Relaxed structures from a DFT study of atomic H adsorbed on Rh(111) precovered with 6.0 NH per nm²

They can include metastable forms and reference structures, such as a clean host or a free molecule. Learned potentials proposed many of the starting structures, and made any amorphous part.

A slab (H6N6Rh64), relaxed in rev-vdW-DF2 with the first 32 atoms held:
76
Lattice="10.7803 0 0 -5.3901 9.336 0 0 0 22.5" pbc="T T F"
Rh 0 1.556 6
Rh 2.695 1.556 6
Rh 5.39 1.556 6
Rh 8.085 1.556 6
Rh -1.347 3.89 6
Rh 1.347 3.89 6
Rh 4.043 3.89 6
Rh 6.738 3.89 6
Rh -2.695 6.224 6
Rh 0 6.224 6
Rh 2.695 6.224 6
Rh 5.39 6.224 6
Rh -4.043 8.558 6
Rh -1.348 8.558 6
Rh 1.348 8.558 6
Rh 4.043 8.558 6
Rh 1.347 0.778 8.2
Rh 4.043 0.778 8.2
Rh 6.738 0.778 8.2
Rh 9.433 0.778 8.2
Rh 0 3.112 8.2
Rh 2.695 3.112 8.2
Rh 5.39 3.112 8.2
Rh 8.085 3.112 8.2
Rh -1.347 5.446 8.2
Rh 1.347 5.446 8.2
Rh 4.043 5.446 8.2
Rh 6.738 5.446 8.2
Rh -2.695 7.78 8.2
Rh 0 7.78 8.2
Rh 2.695 7.78 8.2
Rh 5.39 7.78 8.2
Rh 6.738 2.333 10.336
Rh 4.043 7 10.336
Rh 2.694 0.002 10.393
Rh 5.388 0.002 10.388
Rh 1.342 2.328 10.367
Rh 4.045 2.338 10.352
Rh 9.427 2.332 10.36
Rh -0.001 4.67 10.393
Rh 2.694 4.67 10.387
Rh 5.394 4.664 10.393
Rh 8.083 4.659 10.387
Rh -1.353 6.996 10.367
Rh 1.35 7.007 10.352
Rh 6.732 7 10.36
Rh 2.699 9.332 10.393
Rh 5.388 9.326 10.387
Rh -0.04 1.549 12.626
Rh 2.731 1.585 12.623
Rh 5.4 1.589 12.602
Rh 8.072 1.552 12.617
Rh 4.034 3.897 12.57
Rh -1.337 3.963 12.585
Rh 6.758 3.955 12.609
Rh -2.736 6.217 12.625
Rh 5.378 6.219 12.618
Rh 0.035 6.254 12.623
Rh 2.703 6.256 12.601
Rh -4.032 8.63 12.586
Rh 1.339 8.566 12.57
Rh 4.063 8.624 12.609
Rh 1.349 3.935 12.786
Rh -1.345 8.603 12.786
N 6.734 2.38 13.813
N 4.038 7.048 13.811
N -0.115 3.092 13.861
N 2.803 3.109 13.879
N -2.809 7.76 13.86
N 0.108 7.777 13.879
H 6.73 2.361 14.84
H 4.033 7.028 14.838
H -0.155 3.065 14.886
H 2.857 3.073 14.903
H -2.85 7.735 14.885
H 0.162 7.74 14.903

A slab (H6N6Rh64), relaxed in rev-vdW-DF2 with the first 32 atoms held:
76
Lattice="10.7803 0 0 -5.3901 9.336 0 0 0 22.5" pbc="T T F"
Rh 0 1.556 6
Rh 2.695 1.556 6
Rh 5.39 1.556 6
Rh 8.085 1.556 6
Rh -1.347 3.89 6
Rh 1.347 3.89 6
Rh 4.043 3.89 6
Rh 6.738 3.89 6
Rh -2.695 6.224 6
Rh 0 6.224 6
Rh 2.695 6.224 6
Rh 5.39 6.224 6
Rh -4.043 8.558 6
Rh -1.348 8.558 6
Rh 1.348 8.558 6
Rh 4.043 8.558 6
Rh 1.347 0.778 8.2
Rh 4.043 0.778 8.2
Rh 6.738 0.778 8.2
Rh 9.433 0.778 8.2
Rh 0 3.112 8.2
Rh 2.695 3.112 8.2
Rh 5.39 3.112 8.2
Rh 8.085 3.112 8.2
Rh -1.347 5.446 8.2
Rh 1.347 5.446 8.2
Rh 4.043 5.446 8.2
Rh 6.738 5.446 8.2
Rh -2.695 7.78 8.2
Rh 0 7.78 8.2
Rh 2.695 7.78 8.2
Rh 5.39 7.78 8.2
Rh 10.775 0.006 10.344
Rh 2.69 0.002 10.369
Rh 8.086 0.009 10.392
Rh -1.335 2.332 10.379
Rh 1.352 2.338 10.392
Rh 4.04 2.344 10.365
Rh 6.735 2.338 10.373
Rh -2.69 4.664 10.394
Rh -0.002 4.664 10.361
Rh 2.695 4.674 10.392
Rh 5.392 4.665 10.351
Rh -1.351 6.997 10.369
Rh 1.347 6.997 10.355
Rh 4.043 7.005 10.383
Rh 6.734 7.002 10.358
Rh 0.002 9.333 10.368
Rh -2.693 6.328 12.513
Rh 0.045 1.53 12.574
Rh 5.376 1.497 12.597
Rh 2.719 1.602 12.625
Rh 8.038 1.599 12.584
Rh 1.37 3.889 12.61
Rh 4.013 3.922 12.619
Rh -0.037 6.247 12.603
Rh 5.441 6.197 12.584
Rh 2.685 6.251 12.595
Rh -4.064 8.527 12.608
Rh -1.351 8.543 12.631
Rh 1.365 8.557 12.612
Rh -1.343 3.89 12.732
Rh 6.724 3.89 12.742
Rh 4.034 8.573 12.747
N 0.082 0.05 13.868
N 4.03 0.766 13.852
N 8.084 3.05 13.915
N 0.081 4.731 13.855
N 5.3 4.72 13.873
N 2.631 7.744 13.885
H 0.156 0.088 14.891
H 4.056 0.778 14.878
H 8.072 2.994 14.941
H 0.123 4.772 14.88
H 5.243 4.775 14.898
H 2.566 7.72 14.909

A slab (H6N6Rh64), relaxed in rev-vdW-DF2 with the first 32 atoms held:
76
Lattice="10.7803 0 0 -5.3901 9.336 0 0 0 22.5" pbc="T T F"
Rh 0 1.556 6
Rh 2.695 1.556 6
Rh 5.39 1.556 6
Rh 8.085 1.556 6
Rh -1.347 3.89 6
Rh 1.347 3.89 6
Rh 4.043 3.89 6
Rh 6.738 3.89 6
Rh -2.695 6.224 6
Rh 0 6.224 6
Rh 2.695 6.224 6
Rh 5.39 6.224 6
Rh -4.043 8.558 6
Rh -1.348 8.558 6
Rh 1.348 8.558 6
Rh 4.043 8.558 6
Rh 1.347 0.778 8.2
Rh 4.043 0.778 8.2
Rh 6.738 0.778 8.2
Rh 9.433 0.778 8.2
Rh 0 3.112 8.2
Rh 2.695 3.112 8.2
Rh 5.39 3.112 8.2
Rh 8.085 3.112 8.2
Rh -1.347 5.446 8.2
Rh 1.347 5.446 8.2
Rh 4.043 5.446 8.2
Rh 6.738 5.446 8.2
Rh -2.695 7.78 8.2
Rh 0 7.78 8.2
Rh 2.695 7.78 8.2
Rh 5.39 7.78 8.2
Rh -1.347 2.334 10.333
Rh 4.041 6.999 10.324
Rh 2.696 0.002 10.388
Rh 5.388 0.001 10.386
Rh 1.339 2.335 10.359
Rh 4.041 2.33 10.362
Rh 6.746 2.337 10.359
Rh -2.683 4.657 10.393
Rh -0.004 4.66 10.394
Rh 2.698 4.672 10.386
Rh 5.389 4.668 10.382
Rh -1.349 6.997 10.364
Rh 1.348 7.002 10.365
Rh 6.736 6.997 10.364
Rh 2.706 9.33 10.395
Rh 5.384 9.329 10.393
Rh -0.014 1.549 12.604
Rh 8.084 1.54 12.612
Rh 2.644 1.59 12.614
Rh 5.433 1.584 12.613
Rh 6.734 3.949 12.6
Rh -1.346 3.964 12.597
Rh 1.345 3.951 12.603
Rh -2.744 6.212 12.628
Rh 0.033 6.215 12.633
Rh 2.705 6.249 12.616
Rh 5.362 6.252 12.607
Rh -4.023 8.615 12.582
Rh 1.326 8.615 12.583
Rh 4.043 8.565 12.584
Rh 4.045 3.885 12.76
Rh -1.349 8.607 12.77
N -1.358 2.383 13.792
N 4.035 7.039 13.836
N 2.579 3.106 13.875
N 5.503 3.1 13.874
N -2.799 7.755 13.862
N 0.098 7.762 13.865
H -1.361 2.365 14.818
H 2.562 3.071 14.901
H 5.515 3.068 14.9
H 4.038 7.039 14.862
H -2.836 7.738 14.888
H 0.132 7.742 14.89

A slab (H6N6Rh64), relaxed in rev-vdW-DF2 with the first 32 atoms held:
76
Lattice="10.7803 0 0 -5.3901 9.336 0 0 0 22.5" pbc="T T F"
Rh 0 1.556 6
Rh 2.695 1.556 6
Rh 5.39 1.556 6
Rh 8.085 1.556 6
Rh -1.347 3.89 6
Rh 1.347 3.89 6
Rh 4.043 3.89 6
Rh 6.738 3.89 6
Rh -2.695 6.224 6
Rh 0 6.224 6
Rh 2.695 6.224 6
Rh 5.39 6.224 6
Rh -4.043 8.558 6
Rh -1.348 8.558 6
Rh 1.348 8.558 6
Rh 4.043 8.558 6
Rh 1.347 0.778 8.2
Rh 4.043 0.778 8.2
Rh 6.738 0.778 8.2
Rh 9.433 0.778 8.2
Rh 0 3.112 8.2
Rh 2.695 3.112 8.2
Rh 5.39 3.112 8.2
Rh 8.085 3.112 8.2
Rh -1.347 5.446 8.2
Rh 1.347 5.446 8.2
Rh 4.043 5.446 8.2
Rh 6.738 5.446 8.2
Rh -2.695 7.78 8.2
Rh 0 7.78 8.2
Rh 2.695 7.78 8.2
Rh 5.39 7.78 8.2
Rh 2.697 0.005 10.332
Rh 5.391 0.004 10.342
Rh 9.43 2.336 10.331
Rh 2.696 4.666 10.348
Rh 8.079 4.67 10.344
Rh 4.044 6.996 10.332
Rh 0 0 10.394
Rh 1.348 2.337 10.379
Rh 4.044 2.323 10.391
Rh 6.751 2.34 10.392
Rh -0.011 4.668 10.408
Rh 5.384 4.671 10.385
Rh -4.041 7.005 10.386
Rh -1.341 7.01 10.41
Rh 1.354 6.994 10.404
Rh 2.691 9.33 10.386
Rh -0.004 6.225 12.53
Rh 8.099 1.543 12.585
Rh -0.011 1.569 12.579
Rh 2.673 1.55 12.588
Rh 5.413 1.608 12.63
Rh 1.345 3.878 12.585
Rh 4.06 3.851 12.636
Rh 6.679 3.892 12.635
Rh -2.707 6.227 12.583
Rh 5.383 6.25 12.589
Rh -4.04 8.56 12.58
Rh 1.336 8.57 12.588
Rh 4.037 8.558 12.576
Rh -1.337 3.919 12.805
Rh 2.667 6.228 12.793
Rh -1.342 8.533 12.797
N 2.58 0.046 13.859
N 5.502 0.071 13.863
N 9.44 2.223 13.859
N 2.672 4.537 13.863
N 7.96 4.753 13.864
N 4.121 7.084 13.858
H 2.529 0.101 14.883
H 5.558 0.098 14.888
H 9.416 2.146 14.883
H 2.664 4.478 14.888
H 7.907 4.79 14.889
H 4.196 7.101 14.882

A slab (H7N6Rh64), relaxed in rev-vdW-DF2 with the first 32 atoms held:
77
Lattice="10.7803 0 0 -5.3901 9.336 0 0 0 22.5" pbc="T T F"
Rh 0 1.556 6
Rh 2.695 1.556 6
Rh 5.39 1.556 6
Rh 8.085 1.556 6
Rh -1.347 3.89 6
Rh 1.347 3.89 6
Rh 4.043 3.89 6
Rh 6.738 3.89 6
Rh -2.695 6.224 6
Rh 0 6.224 6
Rh 2.695 6.224 6
Rh 5.39 6.224 6
Rh -4.043 8.558 6
Rh -1.348 8.558 6
Rh 1.348 8.558 6
Rh 4.043 8.558 6
Rh 1.347 0.778 8.2
Rh 4.043 0.778 8.2
Rh 6.738 0.778 8.2
Rh 9.433 0.778 8.2
Rh 0 3.112 8.2
Rh 2.695 3.112 8.2
Rh 5.39 3.112 8.2
Rh 8.085 3.112 8.2
Rh -1.347 5.446 8.2
Rh 1.347 5.446 8.2
Rh 4.043 5.446 8.2
Rh 6.738 5.446 8.2
Rh -2.695 7.78 8.2
Rh 0 7.78 8.2
Rh 2.695 7.78 8.2
Rh 5.39 7.78 8.2
Rh 5.387 0.004 10.345
Rh 0.003 4.667 10.348
Rh 2.697 0.009 10.392
Rh 8.081 0.003 10.377
Rh -1.349 2.345 10.359
Rh 1.346 2.338 10.371
Rh 4.056 2.332 10.378
Rh 6.74 2.338 10.388
Rh -2.697 4.675 10.392
Rh 2.699 4.668 10.399
Rh 5.387 4.666 10.36
Rh -1.347 7.006 10.383
Rh 1.348 7.004 10.368
Rh 4.039 7.003 10.379
Rh 6.736 6.998 10.354
Rh 5.391 9.33 10.37
Rh 2.7 6.29 12.526
Rh -0.01 1.501 12.584
Rh 5.436 1.53 12.571
Rh 2.647 1.599 12.582
Rh 8.11 1.619 12.622
Rh -1.377 3.923 12.618
Rh 6.759 3.889 12.609
Rh 0.035 6.188 12.577
Rh 5.368 6.237 12.597
Rh -2.707 6.252 12.591
Rh 1.301 8.539 12.629
Rh -4.02 8.554 12.61
Rh 1.331 3.886 12.74
Rh 4.051 3.884 12.731
Rh 4.058 8.563 12.677
Rh -1.357 8.576 12.753
H 2.683 7.739 13.623
N 5.444 0.076 13.889
N 9.437 0.825 13.861
N 2.694 3.05 13.914
N -0.091 4.717 13.873
N 5.472 4.729 13.856
N -2.76 7.741 13.888
H 5.5 0.127 14.913
H 9.448 0.847 14.887
H 2.683 2.996 14.939
H -0.149 4.773 14.897
H 5.513 4.772 14.881
H -2.827 7.716 14.911

A slab (H7N6Rh64), relaxed in rev-vdW-DF2 with the first 32 atoms held:
77
Lattice="10.7803 0 0 -5.3901 9.336 0 0 0 22.5" pbc="T T F"
Rh 0 1.556 6
Rh 2.695 1.556 6
Rh 5.39 1.556 6
Rh 8.085 1.556 6
Rh -1.347 3.89 6
Rh 1.347 3.89 6
Rh 4.043 3.89 6
Rh 6.738 3.89 6
Rh -2.695 6.224 6
Rh 0 6.224 6
Rh 2.695 6.224 6
Rh 5.39 6.224 6
Rh -4.043 8.558 6
Rh -1.348 8.558 6
Rh 1.348 8.558 6
Rh 4.043 8.558 6
Rh 1.347 0.778 8.2
Rh 4.043 0.778 8.2
Rh 6.738 0.778 8.2
Rh 9.433 0.778 8.2
Rh 0 3.112 8.2
Rh 2.695 3.112 8.2
Rh 5.39 3.112 8.2
Rh 8.085 3.112 8.2
Rh -1.347 5.446 8.2
Rh 1.347 5.446 8.2
Rh 4.043 5.446 8.2
Rh 6.738 5.446 8.2
Rh -2.695 7.78 8.2
Rh 0 7.78 8.2
Rh 2.695 7.78 8.2
Rh 5.39 7.78 8.2
Rh -0.005 4.674 10.341
Rh 8.084 0.002 10.401
Rh -1.346 2.336 10.379
Rh 1.344 2.334 10.358
Rh 4.04 2.33 10.369
Rh 6.737 2.328 10.353
Rh -2.694 4.677 10.393
Rh 2.689 4.674 10.373
Rh 5.392 4.666 10.364
Rh -4.045 7.008 10.373
Rh -1.334 7.001 10.379
Rh 1.356 7.008 10.404
Rh 4.04 7.013 10.372
Rh -2.69 9.331 10.392
Rh 0 9.332 10.36
Rh 5.39 9.332 10.351
Rh 2.696 1.661 12.512
Rh 0.052 1.528 12.58
Rh 5.351 1.579 12.597
Rh 8.076 1.6 12.587
Rh 1.325 3.861 12.604
Rh 4.042 3.866 12.627
Rh 6.754 3.889 12.613
Rh 0.031 6.187 12.571
Rh 5.388 6.156 12.594
Rh -2.741 6.265 12.579
Rh 1.333 8.581 12.627
Rh 4.037 8.605 12.633
Rh 2.724 6.239 12.662
Rh -4.054 8.559 12.748
Rh -1.347 8.562 12.736
Rh -1.353 3.903 12.754
H 2.673 7.836 13.639
N 5.432 0.09 13.877
N 10.72 0.071 13.893
N 8.02 3.081 13.889
N 0.085 4.715 13.873
N 4.069 5.397 13.86
N -2.695 7.712 13.917
H 5.463 0.134 14.902
H 10.678 0.135 14.917
H 7.953 3.051 14.912
H 0.163 4.754 14.896
H 4.104 5.42 14.885
H -2.702 7.656 14.943

A slab (H7N6Rh64), relaxed in rev-vdW-DF2 with the first 32 atoms held:
77
Lattice="10.7803 0 0 -5.3901 9.336 0 0 0 22.5" pbc="T T F"
Rh 0 1.556 6
Rh 2.695 1.556 6
Rh 5.39 1.556 6
Rh 8.085 1.556 6
Rh -1.347 3.89 6
Rh 1.347 3.89 6
Rh 4.043 3.89 6
Rh 6.738 3.89 6
Rh -2.695 6.224 6
Rh 0 6.224 6
Rh 2.695 6.224 6
Rh 5.39 6.224 6
Rh -4.043 8.558 6
Rh -1.348 8.558 6
Rh 1.348 8.558 6
Rh 4.043 8.558 6
Rh 1.347 0.778 8.2
Rh 4.043 0.778 8.2
Rh 6.738 0.778 8.2
Rh 9.433 0.778 8.2
Rh 0 3.112 8.2
Rh 2.695 3.112 8.2
Rh 5.39 3.112 8.2
Rh 8.085 3.112 8.2
Rh -1.347 5.446 8.2
Rh 1.347 5.446 8.2
Rh 4.043 5.446 8.2
Rh 6.738 5.446 8.2
Rh -2.695 7.78 8.2
Rh 0 7.78 8.2
Rh 2.695 7.78 8.2
Rh 5.39 7.78 8.2
Rh 5.388 0.001 10.347
Rh 0 4.661 10.337
Rh 5.39 4.666 10.333
Rh 2.696 0.013 10.382
Rh 8.083 0.001 10.372
Rh -1.343 2.341 10.371
Rh 1.347 2.333 10.352
Rh 4.062 2.331 10.386
Rh 6.742 2.332 10.397
Rh -2.695 4.674 10.385
Rh 2.691 4.659 10.423
Rh -1.344 7.007 10.381
Rh 1.354 7.001 10.369
Rh 4.033 7.001 10.384
Rh 6.737 6.998 10.35
Rh 5.39 9.333 10.396
Rh 2.697 6.25 12.536
Rh 5.414 1.542 12.574
Rh 2.694 1.61 12.556
Rh 8.121 1.608 12.614
Rh -1.387 3.934 12.627
Rh 4.073 3.879 12.603
Rh 6.774 3.882 12.623
Rh -2.703 6.241 12.59
Rh 0.029 6.21 12.555
Rh 5.367 6.238 12.608
Rh -4.024 8.504 12.597
Rh 1.307 8.542 12.635
Rh 0.025 1.521 12.732
Rh 4.051 8.552 12.662
Rh 1.363 3.916 12.773
Rh -1.355 8.574 12.759
H 2.666 7.725 13.615
N 5.408 4.684 13.819
N 5.443 0.082 13.89
N 9.381 0.776 13.886
N 1.447 2.276 13.9
N -0.094 4.768 13.858
N -2.753 7.726 13.89
H 5.385 4.693 14.846
H 5.495 0.134 14.915
H 9.323 0.749 14.91
H 1.49 2.251 14.926
H -0.15 4.81 14.883
H -2.826 7.685 14.913

A slab (H7N6Rh64), relaxed in rev-vdW-DF2 with the first 32 atoms held:
77
Lattice="10.7803 0 0 -5.3901 9.336 0 0 0 22.5" pbc="T T F"
Rh 0 1.556 6
Rh 2.695 1.556 6
Rh 5.39 1.556 6
Rh 8.085 1.556 6
Rh -1.347 3.89 6
Rh 1.347 3.89 6
Rh 4.043 3.89 6
Rh 6.738 3.89 6
Rh -2.695 6.224 6
Rh 0 6.224 6
Rh 2.695 6.224 6
Rh 5.39 6.224 6
Rh -4.043 8.558 6
Rh -1.348 8.558 6
Rh 1.348 8.558 6
Rh 4.043 8.558 6
Rh 1.347 0.778 8.2
Rh 4.043 0.778 8.2
Rh 6.738 0.778 8.2
Rh 9.433 0.778 8.2
Rh 0 3.112 8.2
Rh 2.695 3.112 8.2
Rh 5.39 3.112 8.2
Rh 8.085 3.112 8.2
Rh -1.347 5.446 8.2
Rh 1.347 5.446 8.2
Rh 4.043 5.446 8.2
Rh 6.738 5.446 8.2
Rh -2.695 7.78 8.2
Rh 0 7.78 8.2
Rh 2.695 7.78 8.2
Rh 5.39 7.78 8.2
Rh 9.43 2.329 10.332
Rh 2.691 4.674 10.346
Rh 5.385 4.669 10.331
Rh -1.342 7.005 10.331
Rh 0.004 9.334 10.349
Rh 5.384 9.331 10.346
Rh 8.095 0 10.401
Rh 1.344 2.323 10.408
Rh 4.038 2.343 10.407
Rh 6.736 2.33 10.375
Rh -2.696 4.668 10.392
Rh 0.002 4.665 10.381
Rh -4.041 7.01 10.382
Rh 1.345 7.008 10.396
Rh 4.039 6.99 10.402
Rh -2.684 9.334 10.402
Rh 2.692 1.559 12.528
Rh 5.401 1.565 12.583
Rh 8.081 1.593 12.586
Rh -1.345 3.893 12.578
Rh 1.338 3.897 12.579
Rh 6.725 3.888 12.579
Rh -2.704 6.229 12.575
Rh -0.042 6.209 12.586
Rh 5.422 6.208 12.578
Rh -4.055 8.561 12.587
Rh 2.661 6.234 12.656
Rh 4.043 8.527 12.651
Rh 1.359 8.584 12.654
Rh 0.024 1.566 12.796
Rh 4.025 3.863 12.808
Rh -1.365 8.578 12.797
H 2.704 7.77 13.671
N 5.459 0.111 13.885
N 9.337 2.422 13.858
N 2.555 4.687 13.886
N 5.498 4.715 13.86
N -1.388 6.887 13.862
N 5.426 9.225 13.884
H 5.499 0.158 14.91
H 9.259 2.447 14.882
H 2.489 4.698 14.91
H 5.561 4.777 14.883
H -1.372 6.806 14.885
H 5.445 9.169 14.909
